Relaxed point defects in Ag2InAlO4 (P-3m1)

Each is one defect in a periodic cell, named by the atoms that it adds and removes. Nearby atoms may have rearranged, and its site needn't be the most stable one. Unless it was free, the lattice is the bulk crystal's, which may come from another functional.

F in place of one O atom (Ag24Al12FIn12O47, charge +1), loosely relaxed in r2SCAN:
96
Lattice="9.2129 5.3191 0 0 10.6381 0 0 0 12.5567" pbc="T T T"
In 4.621 2.668 0.025
In 3.085 5.328 0.026
In 6.144 5.32 0.018
In 1.536 7.964 0.025
In 4.593 7.986 0.026
In 3.07 10.637 0.017
In 6.13 10.646 0.025
In 9.211 10.638 0.018
In 7.678 13.282 0.026
O 3.009 1.795 1.162
O 1.523 4.368 1.163
O 4.614 4.437 1.212
O 7.727 4.475 1.165
O 0 7.084 1.212
O 3.07 7.092 1.218
O 6.202 7.114 1.164
F 9.212 7.093 1.151
O 7.689 9.688 1.165
O 1.485 9.794 1.163
O 4.599 9.757 1.211
O 6.142 12.411 1.218
Ag -0.001 1.773 3.337
Ag 3.054 1.782 3.265
Ag 1.534 4.411 3.264
Ag 4.613 4.436 3.299
Ag 7.695 4.444 3.265
Ag 0 7.085 3.299
Ag 3.07 7.089 3.303
Ag 6.158 7.102 3.266
Ag 7.676 9.732 3.266
Ag 1.519 9.761 3.265
Ag 4.599 9.756 3.299
Ag 6.143 12.414 3.303
O 0 1.773 5.411
O 1.535 4.434 5.365
O 4.609 4.434 5.386
O 7.676 4.432 5.366
O 0 7.089 5.386
O 3.07 7.091 5.388
O 6.14 7.091 5.367
O 1.537 9.75 5.366
O 4.604 9.753 5.386
O 7.677 9.753 5.367
O 3.072 12.41 5.366
O 6.142 12.411 5.388
Al 1.541 2.662 6.28
Al 0 5.321 6.282
Al 3.07 5.322 6.285
Al 6.141 5.318 6.283
Al 1.538 7.977 6.285
Al 4.604 7.977 6.285
Al 7.672 7.981 6.281
Al 0 10.632 6.281
Al 3.073 10.637 6.282
Al 6.142 10.641 6.285
Al 4.609 13.296 6.285
Al 7.675 13.296 6.285
O 3.067 3.544 7.172
O 6.146 3.548 7.193
O 0 3.554 7.177
O 1.536 6.201 7.193
O 4.609 6.208 7.193
O 7.67 6.201 7.178
O 0 8.869 7.173
O 3.067 8.866 7.193
O 6.145 8.863 7.173
O 1.543 11.521 7.177
O 4.603 11.528 7.193
O 7.676 11.521 7.193
Ag 3.102 3.564 9.255
Ag 1.542 6.197 9.3
Ag 4.61 6.215 9.3
Ag 7.674 6.204 9.262
Ag 0 8.829 9.255
Ag 3.061 8.863 9.299
Ag 6.111 8.883 9.256
Ag 9.212 8.869 9.262
Ag 1.539 11.522 9.261
Ag 4.603 11.534 9.299
Ag 7.671 11.517 9.3
Ag 6.153 14.183 9.3
O 3.143 3.587 11.339
O 0 8.783 11.339
O 6.071 8.906 11.339
O 1.522 0.894 11.364
O 0 3.53 11.365
O 1.543 6.184 11.401
O 4.622 6.222 11.401
O 7.693 6.215 11.365
O 3.05 8.868 11.399
O 4.593 11.541 11.4
O 7.67 11.505 11.4
O 6.165 14.189 11.4
In 1.599 2.696 12.417
In 7.613 8.016 12.419
In -0.001 10.564 12.418

One O vacancy (Ag24Al12In12O47, charge +2), loosely relaxed in r2SCAN:
95
Lattice="9.2129 5.3191 0 0 10.6381 0 0 0 12.5567" pbc="T T T"
In 3.073 5.322 0.03
In 1.537 7.975 0.028
In 4.602 7.978 0.031
In 6.14 10.642 0.031
In 4.61 13.298 0.028
In 7.677 13.295 0.03
O 0 1.774 1.081
O 3.046 1.776 1.181
O 1.525 4.409 1.187
O 4.618 4.44 1.204
O 7.693 4.454 1.187
O 0 7.078 1.203
O 3.069 7.091 1.219
O 6.166 7.095 1.184
O 7.687 9.73 1.182
O 1.521 9.771 1.18
O 4.593 9.759 1.2
O 6.141 12.414 1.219
Ag 0.003 1.771 3.235
Ag 3.025 1.791 3.259
Ag 1.525 4.376 3.262
Ag 4.627 4.445 3.271
Ag 7.72 4.47 3.263
Ag 0 7.067 3.271
Ag 3.068 7.085 3.287
Ag 6.188 7.112 3.261
Ag 7.682 9.703 3.261
Ag 1.496 9.78 3.259
Ag 4.585 9.763 3.271
Ag 6.143 12.419 3.288
O 3.079 1.822 5.372
O 1.58 4.41 5.371
O 4.639 4.452 5.374
O -0.001 7.054 5.374
O 3.071 7.09 5.39
O 6.137 7.141 5.373
O 1.496 9.719 5.373
O 7.631 9.732 5.376
O 4.574 9.77 5.377
O 6.142 12.412 5.391
O 7.717 15.044 5.371
Al 6.156 5.328 6.24
Al 3.059 10.646 6.239
Al 9.211 10.622 6.24
Al 3.124 5.357 6.291
Al 1.541 7.914 6.288
Al 4.548 8.005 6.291
Al 6.09 10.674 6.29
Al 7.671 13.232 6.291
Al 4.665 13.324 6.289
Al 1.739 2.775 6.393
Al 7.475 8.094 6.394
Al 0.001 10.404 6.392
O 1.408 0.96 7.003
O 0 3.398 7.003
O 7.808 6.279 7.004
O 3.158 3.598 7.23
O 1.54 6.151 7.187
O 4.648 6.236 7.188
O 3.024 8.884 7.186
O 6.054 8.915 7.231
O 7.671 11.473 7.189
O 4.566 11.555 7.187
O 9.211 14.082 7.229
O 6.19 14.207 7.187
Ag 1.506 0.903 9.196
Ag 0 3.51 9.197
Ag 7.71 6.224 9.198
Ag 3.123 3.575 9.333
Ag 1.542 6.174 9.306
Ag 4.629 6.225 9.308
Ag 0 8.806 9.333
Ag 3.043 8.871 9.305
Ag 6.093 8.892 9.334
Ag 4.587 11.545 9.306
Ag 7.671 11.496 9.308
Ag 6.172 14.195 9.307
O 0.001 3.565 11.297
O 7.662 6.196 11.298
O 1.553 11.516 11.296
O 3.091 3.558 11.391
O 1.545 6.205 11.39
O 4.602 6.212 11.391
O 0 8.842 11.391
O 3.068 8.856 11.388
O 6.123 8.876 11.392
O 4.613 11.533 11.388
O 7.669 11.526 11.391
O 6.147 14.177 11.391
In 0.001 0.004 12.493
In 1.533 2.658 12.493
In 0 5.312 12.546
In 6.148 5.324 12.547
In 7.681 7.977 12.494
In 3.065 10.642 12.543

One O vacancy (Ag24Al12In12O47, charge +1, atomic moments summing to 0.6 μB), loosely relaxed in r2SCAN:
95
Lattice="9.2129 5.3191 0 0 10.6381 0 0 0 12.5567" pbc="T T T"
In 4.607 2.659 0.025
In 3.07 5.318 0.025
In 1.537 7.979 0.024
In 4.606 7.977 0.025
In 6.143 10.639 0.025
In 7.678 13.3 0.025
O 0 1.773 1.144
O 3.056 1.771 1.172
O 1.526 4.419 1.174
O 4.618 4.44 1.194
O 7.684 4.448 1.173
O 0 7.078 1.193
O 3.069 7.091 1.209
O 6.156 7.091 1.173
O 7.686 9.74 1.174
O 1.53 9.766 1.171
O 4.593 9.759 1.191
O 6.142 12.413 1.21
Ag 3.029 1.787 3.258
Ag 1.522 4.382 3.259
Ag 4.623 4.443 3.27
Ag 7.714 4.469 3.259
Ag -0.001 7.073 3.27
Ag 3.068 7.087 3.286
Ag 6.187 7.107 3.26
Ag 7.686 9.706 3.261
Ag 1.503 9.779 3.258
Ag 4.589 9.761 3.268
Ag 6.143 12.416 3.286
Ag 0.003 1.771 3.388
O 3.102 1.814 5.379
O 1.585 4.436 5.379
O 4.635 4.449 5.377
O -0.001 7.059 5.377
O 3.07 7.09 5.394
O 6.111 7.134 5.382
O 1.515 9.703 5.379
O 4.579 9.767 5.377
O 7.625 9.757 5.382
O 6.142 12.412 5.394
O 7.699 15.025 5.379
Al 6.152 5.325 6.239
Al 3.062 10.643 6.238
Al 9.211 10.626 6.239
Al 1.711 2.76 6.344
Al 3.111 5.35 6.289
Al 1.542 7.928 6.288
Al 4.559 7.998 6.289
Al 7.501 8.08 6.347
Al 0 10.435 6.344
Al 6.102 10.668 6.289
Al 7.67 13.247 6.29
Al 4.654 13.317 6.289
O 1.418 0.954 7.01
O -0.001 3.41 7.012
O 7.795 6.274 7.012
O 3.135 3.583 7.222
O 1.536 6.172 7.193
O 4.633 6.223 7.193
O -0.001 8.79 7.222
O 3.041 8.878 7.193
O 6.076 8.902 7.224
O 4.58 11.543 7.193
O 7.675 11.493 7.194
O 6.171 14.2 7.193
Ag 1.505 0.904 9.197
Ag 7.709 6.225 9.199
Ag 9.212 8.828 9.199
Ag 3.103 3.563 9.325
Ag 1.537 6.186 9.302
Ag 4.621 6.215 9.302
Ag 0.001 8.829 9.325
Ag 3.056 8.87 9.301
Ag 6.111 8.883 9.327
Ag 4.594 11.535 9.301
Ag 7.676 11.508 9.303
Ag 6.16 14.192 9.302
O 0.001 3.556 11.306
O 7.669 6.2 11.307
O 1.546 11.52 11.304
O 3.081 3.551 11.389
O 1.544 6.21 11.382
O 4.598 6.208 11.383
O 0.001 8.855 11.389
O 3.073 8.854 11.381
O 6.135 8.869 11.391
O 4.618 11.528 11.382
O 7.672 11.531 11.384
O 6.142 14.175 11.383
In 0.001 0.014 12.524
In 1.525 2.653 12.524
In 0.001 5.31 12.54
In 6.15 5.324 12.54
In 7.691 7.972 12.526
In 3.064 10.642 12.536

One Ag vacancy (Ag23Al12In12O48, charge -1), loosely relaxed in r2SCAN:
95
Lattice="9.2129 5.3191 0 0 10.6381 0 0 0 12.5567" pbc="T T T"
In 1.513 2.648 0.06
In 9.212 5.347 0.061
In 7.699 7.966 0.059
O 4.601 4.432 1.166
O 1.538 4.458 1.191
O -0.001 7.099 1.168
O 3.07 7.093 1.16
O 6.119 7.084 1.188
O 9.212 7.094 1.206
O 1.553 9.738 1.19
O 4.61 9.75 1.166
O 7.673 9.776 1.189
O 3.092 12.403 1.189
O 6.141 12.413 1.161
O 7.658 15.057 1.191
Ag 3.062 1.768 3.273
Ag 1.525 4.429 3.273
Ag 4.6 4.43 3.259
Ag 7.673 4.442 3.274
Ag 3.069 7.09 3.253
Ag 6.146 7.084 3.272
Ag 4.609 9.749 3.259
Ag 1.534 9.761 3.274
Ag 7.686 9.75 3.273
Ag 6.142 12.414 3.254
Ag 9.212 12.417 3.26
O 0.001 1.771 5.442
O 1.53 4.437 5.369
O 4.602 4.429 5.367
O 7.67 4.433 5.369
O 3.069 7.091 5.36
O 6.139 7.084 5.368
O 4.609 9.748 5.367
O 1.539 9.752 5.37
O 7.681 9.756 5.37
O 3.073 12.403 5.369
O 6.142 12.41 5.362
O 9.212 12.414 5.367
Al 0.001 0.045 6.247
Al 1.496 2.635 6.248
Al 7.718 7.954 6.247
Al 4.597 2.655 6.268
Al 3.063 5.312 6.268
Al 6.142 5.318 6.276
Al 1.532 7.987 6.268
Al 4.615 7.974 6.267
Al 3.072 10.637 6.279
Al 6.149 10.63 6.268
Al 9.212 10.638 6.278
Al 7.678 13.306 6.269
O 3.064 3.542 7.175
O 1.536 6.215 7.173
O 4.595 6.2 7.172
O 7.641 6.185 7.205
O 3.078 8.858 7.172
O 6.145 8.861 7.175
O 9.212 8.905 7.205
O 1.573 11.503 7.206
O 4.616 11.519 7.173
O 7.675 11.534 7.174
O 6.132 14.177 7.173
O 9.211 14.188 7.176
Ag 3.052 3.535 9.281
Ag 6.134 3.543 9.27
Ag -0.001 3.561 9.299
Ag 1.533 6.213 9.27
Ag 4.6 6.199 9.269
Ag 7.665 6.198 9.299
Ag -0.001 8.886 9.283
Ag 3.078 8.863 9.269
Ag 6.159 8.855 9.281
Ag 1.549 11.517 9.3
Ag 4.612 11.519 9.27
Ag 7.68 11.532 9.271
O 3.043 3.531 11.379
O 6.133 3.546 11.358
O 0 3.555 11.38
O 1.531 6.215 11.358
O 4.601 6.198 11.357
O 7.671 6.203 11.379
O 0 8.898 11.381
O 3.081 8.865 11.357
O 6.17 8.85 11.379
O 1.543 11.522 11.381
O 4.613 11.518 11.358
O 7.682 11.535 11.359
In 4.598 2.657 12.543
In 3.063 5.315 12.542
In 1.535 7.988 12.542
In 4.614 7.976 12.542
In 6.148 10.634 12.543
In 7.678 13.307 12.544
In 0 5.321 12.554
In 6.142 5.32 12.551
In 3.072 10.638 12.553

One Al vacancy (Ag24Al11In12O48, charge -3), loosely relaxed in r2SCAN:
95
Lattice="9.2129 5.3191 0 0 10.6381 0 0 0 12.5567" pbc="T T T"
In 0.001 0 0
In 1.538 2.658 0.002
In 3.071 5.319 -0.001
In 6.148 5.322 -0.001
In 1.535 7.981 0.001
In 3.071 10.641 0.001
O 0 1.768 1.188
O 3.073 1.774 1.169
O 1.537 4.433 1.181
O 4.609 4.434 1.179
O 7.684 4.436 1.187
O 0 7.093 1.167
O 3.072 7.094 1.179
O 6.142 7.094 1.167
O 1.532 9.756 1.188
O 4.608 9.754 1.177
O 7.677 9.752 1.174
O 6.145 12.411 1.173
Ag 0.001 1.792 3.307
Ag 3.09 1.786 3.26
Ag 1.538 4.429 3.294
Ag 4.613 4.437 3.293
Ag 7.662 4.423 3.306
Ag 3.066 7.097 3.292
Ag 6.124 7.101 3.257
Ag 1.552 9.744 3.309
Ag 7.677 9.743 3.288
Ag 4.603 9.755 3.289
Ag 6.149 12.411 3.287
Ag 9.211 12.39 3.258
O 3.12 1.807 5.32
O 0.003 2.115 5.313
O 7.38 4.26 5.31
O 6.088 7.115 5.317
O 1.831 9.581 5.315
O 9.212 12.35 5.318
O 4.569 4.435 5.376
O 1.556 4.464 5.377
O 3.083 7.062 5.377
O 4.644 9.75 5.372
O 7.659 9.779 5.373
O 6.125 12.377 5.371
Al 1.525 2.629 6.276
Al 4.609 2.66 6.276
Al 0 5.317 6.277
Al 3.071 5.319 6.278
Al 6.177 5.324 6.271
Al 1.519 8.004 6.275
Al 4.607 7.979 6.277
Al 7.698 7.951 6.278
Al 3.038 10.635 6.281
Al 6.142 10.637 6.272
Al 7.693 13.325 6.275
O 3.089 3.579 7.178
O 1.554 6.174 7.178
O 4.57 6.206 7.177
O 7.382 6.378 7.242
O 0 8.518 7.243
O 3.127 8.839 7.236
O 6.126 8.895 7.174
O 9.212 8.924 7.235
O 4.643 11.521 7.173
O 7.657 11.491 7.174
O 1.836 11.696 7.247
O 6.091 14.15 7.234
Ag 7.664 6.213 9.248
Ag 0.001 8.847 9.248
Ag 1.552 0.897 9.252
Ag 3.065 3.546 9.262
Ag 0.002 3.567 9.296
Ag 1.537 6.213 9.261
Ag 4.612 6.202 9.26
Ag 3.09 8.856 9.297
Ag 6.149 8.861 9.256
Ag 4.601 11.52 9.256
Ag 7.676 11.53 9.257
Ag 6.125 14.173 9.295
O 1.532 0.885 11.371
O 0.003 3.546 11.389
O 3.071 3.547 11.375
O 6.143 3.547 11.387
O 1.539 6.209 11.374
O 4.609 6.205 11.374
O 7.685 6.203 11.367
O 0.004 8.873 11.367
O 3.072 8.866 11.389
O 6.146 8.864 11.368
O 4.606 11.525 11.37
O 7.68 11.527 11.371
In 6.141 10.637 12.549
In 4.605 2.659 12.554
In 0.004 5.321 12.554
In 4.61 7.981 12.554
In 7.678 7.976 12.554
In 7.683 13.303 12.553

One Al vacancy (Ag24Al11In12O48, charge -2, atomic moments summing to 1 μB), loosely relaxed in r2SCAN:
95
Lattice="9.2129 5.3191 0 0 10.6381 0 0 0 12.5567" pbc="T T T"
In 0.003 0.002 0
In 1.533 2.656 0
In 3.074 5.322 0
In 6.147 5.32 0
In 1.537 7.983 -0.001
In 7.682 7.977 -0.001
O 0.003 1.766 1.201
O 3.073 1.775 1.172
O 1.536 4.431 1.183
O 4.611 4.433 1.187
O 0.001 7.093 1.171
O 3.07 7.094 1.183
O 6.144 7.093 1.169
O 1.529 9.757 1.19
O 4.608 9.756 1.178
O 7.68 9.751 1.183
O 6.145 12.414 1.181
O 7.687 15.074 1.2
Ag 0 1.798 3.313
Ag 3.091 1.786 3.263
Ag 1.535 4.431 3.291
Ag 4.608 4.436 3.293
Ag 7.656 4.422 3.313
Ag -0.001 7.07 3.26
Ag 3.067 7.096 3.291
Ag 6.121 7.104 3.256
Ag 1.555 9.741 3.305
Ag 7.676 9.748 3.29
Ag 4.603 9.754 3.287
Ag 6.143 12.413 3.289
O 3.111 1.799 5.324
O 0.002 2.118 5.312
O 7.376 4.258 5.311
O 6.092 7.117 5.316
O 1.825 9.583 5.312
O 9.211 12.362 5.322
O 4.57 4.432 5.372
O 1.555 4.467 5.374
O 3.086 7.06 5.375
O 4.643 9.752 5.372
O 7.66 9.782 5.371
O 6.12 12.376 5.371
Al 1.527 2.64 6.276
Al 4.608 2.659 6.276
Al 0 5.318 6.276
Al 3.072 5.321 6.277
Al 6.171 5.331 6.275
Al 1.528 8.003 6.274
Al 4.607 7.978 6.276
Al 7.687 7.952 6.28
Al 3.044 10.627 6.277
Al 6.141 10.635 6.274
Al 7.689 13.315 6.276
O 0.001 3.594 7.23
O 3.093 3.58 7.18
O 1.553 6.173 7.181
O 4.571 6.203 7.178
O 7.388 6.374 7.244
O 0 8.516 7.244
O 3.123 8.837 7.236
O 6.127 8.896 7.176
O 4.643 11.523 7.179
O 7.658 11.488 7.177
O 1.839 11.698 7.244
O 6.102 14.157 7.23
Ag 0.002 8.84 9.243
Ag 1.558 11.535 9.242
Ag 3.071 3.544 9.262
Ag 0.003 3.569 9.292
Ag 1.539 6.21 9.26
Ag 4.612 6.202 9.262
Ag 7.66 6.216 9.251
Ag 3.093 8.854 9.296
Ag 6.148 8.862 9.259
Ag 4.605 11.521 9.258
Ag 7.68 11.528 9.258
Ag 6.124 14.171 9.29
O 1.529 0.885 11.355
O 0.003 3.546 11.381
O 3.07 3.546 11.372
O 6.144 3.548 11.38
O 1.537 6.209 11.368
O 4.61 6.203 11.371
O 7.687 6.202 11.367
O 0 8.874 11.357
O 3.071 8.868 11.383
O 6.147 8.866 11.369
O 4.604 11.526 11.365
O 7.681 11.53 11.366
In 4.61 2.661 12.554
In 0.001 5.32 12.553
In 4.607 7.979 12.553
In 3.067 10.639 12.555
In 6.145 10.641 12.551
In 7.68 13.302 12.555

One In vacancy (Ag24Al12In11O48, charge -3), loosely relaxed in r2SCAN:
95
Lattice="9.2129 5.3191 0 0 10.6381 0 0 0 12.5567" pbc="T T T"
In 0 5.321 -0.001
In 3.069 5.324 0
In 1.471 8.103 0.001
In 2.934 10.64 -0.001
In 6.14 10.642 -0.001
In 7.738 13.423 -0.001
O 3.094 1.794 1.192
O 1.542 4.412 1.164
O 4.623 4.457 1.163
O 3.043 7.103 1.163
O 6.115 7.11 1.192
O 7.667 9.729 1.161
O 4.586 9.775 1.163
O 6.165 12.42 1.163
O 9.21 12.388 1.189
O -0.001 1.846 1.274
O 7.616 4.405 1.276
O 1.591 9.723 1.275
Ag 1.533 4.423 3.243
Ag 4.619 4.439 3.242
Ag 3.06 7.103 3.242
Ag 7.68 9.739 3.241
Ag 4.594 9.757 3.243
Ag 6.151 12.421 3.242
Ag 0.001 1.788 3.275
Ag 3.062 1.771 3.259
Ag 7.666 4.427 3.276
Ag 6.15 7.089 3.26
Ag 1.547 9.746 3.275
Ag 9.211 12.423 3.258
O 0.001 1.774 5.381
O 3.078 1.776 5.376
O 1.539 4.433 5.371
O 4.606 4.434 5.371
O 7.677 4.431 5.381
O 0.001 7.085 5.375
O 3.071 7.09 5.37
O 6.137 7.095 5.376
O 1.538 9.75 5.381
O 4.61 9.753 5.371
O 7.676 9.751 5.37
O 6.143 12.408 5.371
Al 1.536 2.658 6.276
Al 0.001 5.319 6.275
Al 3.072 5.319 6.277
Al 6.144 5.319 6.276
Al 1.536 7.979 6.276
Al 4.608 7.978 6.277
Al 7.679 7.977 6.275
Al 0.002 10.637 6.277
Al 3.071 10.638 6.276
Al 6.143 10.638 6.277
Al 4.607 13.297 6.276
Al 7.679 13.298 6.275
O 3.071 3.549 7.182
O 0.001 3.553 7.174
O 1.539 6.205 7.182
O 4.606 6.203 7.183
O 7.677 6.206 7.171
O 0.001 8.862 7.172
O 3.078 8.861 7.175
O 6.144 8.867 7.183
O 1.539 11.525 7.171
O 4.609 11.522 7.183
O 7.676 11.524 7.183
O 6.137 14.18 7.174
Ag 1.548 0.895 9.277
Ag 0.003 3.537 9.29
Ag 3.063 3.539 9.311
Ag 6.152 3.552 9.29
Ag 1.534 6.22 9.311
Ag 4.62 6.204 9.312
Ag 7.667 6.213 9.278
Ag 0 8.851 9.277
Ag 3.064 8.873 9.291
Ag 6.152 8.857 9.312
Ag 4.594 11.522 9.312
Ag 7.68 11.537 9.311
O 1.594 0.928 11.28
O 7.617 6.244 11.278
O 0 8.801 11.28
O 3.044 3.546 11.391
O 6.113 3.536 11.356
O 0 3.58 11.356
O 1.543 6.239 11.392
O 4.624 6.188 11.392
O 3.097 8.854 11.357
O 6.168 8.862 11.392
O 4.587 11.509 11.392
O 7.669 11.556 11.392
In 1.466 2.552 12.555
In 4.606 2.664 12.555
In 6.276 5.319 12.555
In 7.746 7.866 12.553
In 4.603 7.982 12.555

One In vacancy (Ag24Al12In11O48, charge -2, atomic moments summing to 1 μB), loosely relaxed in r2SCAN:
95
Lattice="9.2129 5.3191 0 0 10.6381 0 0 0 12.5567" pbc="T T T"
In 3.071 5.327 -0.001
In 1.477 8.102 0.004
In 2.939 10.636 0.005
In 6.139 10.643 -0.001
O 3.086 1.793 1.194
O 1.544 4.408 1.167
O 4.631 4.455 1.165
O 3.044 7.102 1.168
O 6.128 7.103 1.183
O 7.672 9.728 1.163
O 4.588 9.779 1.168
O 6.171 12.425 1.169
O 9.207 12.398 1.19
O 0.003 1.847 1.282
O 7.625 4.405 1.279
O 1.599 9.721 1.286
Ag 1.533 4.421 3.244
Ag 4.62 4.441 3.241
Ag 3.062 7.102 3.247
Ag 7.677 9.737 3.241
Ag 4.594 9.757 3.247
Ag 6.149 12.42 3.244
Ag 3.063 1.774 3.264
Ag 7.66 4.426 3.275
Ag 6.143 7.093 3.254
Ag 9.208 7.112 3.278
Ag 1.541 9.746 3.29
Ag 9.211 12.414 3.262
O 0.004 1.773 5.376
O 3.072 1.773 5.377
O 1.54 4.434 5.367
O 4.604 4.431 5.364
O 0 7.089 5.377
O 3.07 7.09 5.372
O 6.139 7.094 5.369
O 1.534 9.753 5.391
O 4.607 9.755 5.372
O 7.677 9.754 5.365
O 6.14 12.407 5.367
O 7.679 15.066 5.373
Al 1.538 2.662 6.277
Al 4.606 2.659 6.276
Al 0.001 5.319 6.276
Al 3.073 5.321 6.278
Al 6.141 5.321 6.272
Al 1.538 7.976 6.28
Al 4.608 7.978 6.276
Al 7.675 7.979 6.273
Al 0.001 10.637 6.278
Al 3.073 10.637 6.28
Al 6.142 10.635 6.278
Al 7.678 13.293 6.276
O 1.536 0.889 7.182
O 0.001 3.547 7.172
O 3.074 3.549 7.189
O 1.537 6.202 7.189
O 4.608 6.202 7.183
O 7.681 6.203 7.163
O 3.076 8.862 7.18
O 6.144 8.866 7.183
O 4.61 11.526 7.19
O 7.675 11.522 7.187
O 6.142 14.183 7.172
O 9.21 14.182 7.18
Ag 0.003 3.546 9.285
Ag 3.064 3.538 9.312
Ag 1.537 6.222 9.313
Ag 4.62 6.203 9.308
Ag 7.673 6.214 9.265
Ag 0.005 8.849 9.279
Ag 3.07 8.867 9.292
Ag 6.152 8.857 9.309
Ag 1.552 11.533 9.282
Ag 4.594 11.519 9.313
Ag 7.681 11.538 9.311
Ag 6.149 14.187 9.283
O 1.583 0.922 11.278
O 6.121 3.534 11.347
O 7.612 6.247 11.271
O 9.208 14.125 11.276
O 3.041 3.541 11.389
O 0.005 3.575 11.351
O 1.54 6.242 11.391
O 4.624 6.188 11.388
O 3.086 8.863 11.357
O 6.168 8.864 11.389
O 4.578 11.51 11.389
O 7.666 11.559 11.387
In 6.273 5.313 12.543
In 7.75 7.874 12.544
In 1.465 2.557 12.553
In 4.611 2.664 12.553
In 0 5.321 12.552
In 4.6 7.986 12.553
In 7.731 13.416 12.551

One interstitial O atom (Ag24Al12In12O49, charge -2), loosely relaxed in r2SCAN:
97
Lattice="9.2129 5.3191 0 0 10.6381 0 0 0 12.5567" pbc="T T T"
In 4.605 2.661 0.047
In 0.004 5.32 0.04
In 3.063 5.324 0.024
In 6.134 10.64 0.025
In 4.6 7.983 0.056
O 7.66 4.429 1.096
O 9.208 7.108 1.099
O 1.544 9.747 1.096
O 3.057 1.77 1.18
O 1.54 4.423 1.19
O 4.606 4.449 1.188
O 3.052 7.09 1.198
O 6.152 7.086 1.177
O 7.668 9.742 1.184
O 4.601 9.768 1.201
O 6.155 12.412 1.189
O 9.207 12.427 1.168
Ag 0 2.022 3.241
Ag 7.442 4.309 3.235
Ag 1.786 9.622 3.246
Ag 3.041 1.76 3.284
Ag 4.572 4.418 3.302
Ag 1.54 4.462 3.302
Ag 3.096 7.067 3.305
Ag 6.17 7.075 3.28
Ag 4.647 9.743 3.308
Ag 7.679 9.784 3.298
Ag 6.119 12.389 3.302
Ag 9.208 12.448 3.273
O 0.011 10.617 4.016
O 0.005 2.058 5.424
O 7.404 4.281 5.411
O 4.554 4.419 5.415
O 1.553 4.482 5.415
O 0.002 7.053 5.371
O 3.112 7.056 5.411
O 6.111 7.111 5.373
O 1.806 9.608 5.44
O 4.666 9.737 5.414
O 7.67 9.799 5.41
O 3.11 12.431 5.38
O 6.107 12.37 5.415
Al 0.013 10.632 5.841
Al 1.529 2.695 6.298
Al 0.004 5.349 6.301
Al 3.074 5.318 6.299
Al 6.116 5.29 6.291
Al 1.579 7.972 6.293
Al 4.638 7.963 6.308
Al 7.694 8.012 6.292
Al 3.105 10.611 6.303
Al 6.15 10.637 6.298
Al 4.584 13.283 6.306
Al 7.64 13.289 6.286
O 1.552 0.896 7.098
O 7.672 6.205 7.088
O 9.21 14.182 7.076
O 3.042 3.542 7.222
O 1.55 6.242 7.213
O 4.631 6.181 7.218
O 6.182 8.858 7.218
O 4.59 11.496 7.219
O 7.673 11.555 7.216
O 0.004 3.658 7.268
O 3.181 8.804 7.282
O 6.045 14.127 7.272
Ag 1.51 0.876 9.196
Ag 7.704 6.189 9.186
Ag 9.209 14.22 9.18
Ag 3.053 3.539 9.309
Ag 6.086 3.516 9.319
Ag 0.001 3.608 9.317
Ag 1.541 6.233 9.302
Ag 4.622 6.195 9.308
Ag 3.134 8.832 9.328
Ag 6.161 8.858 9.308
Ag 4.59 11.511 9.308
Ag 7.676 11.547 9.303
O 1.542 0.891 11.306
O 7.668 6.21 11.298
O -0.001 8.858 11.296
O 6.111 3.533 11.378
O 0 3.574 11.378
O 3.083 3.552 11.393
O 1.531 6.196 11.387
O 4.591 6.221 11.396
O 3.097 8.853 11.387
O 6.123 8.87 11.396
O 4.613 11.536 11.393
O 7.678 11.511 11.389
In 1.536 2.654 12.532
In 6.145 5.326 12.524
In 9.209 5.32 12.517
In 1.528 7.982 12.529
In 7.673 7.969 12.525
In 3.066 10.644 12.535
In 7.679 13.307 12.524
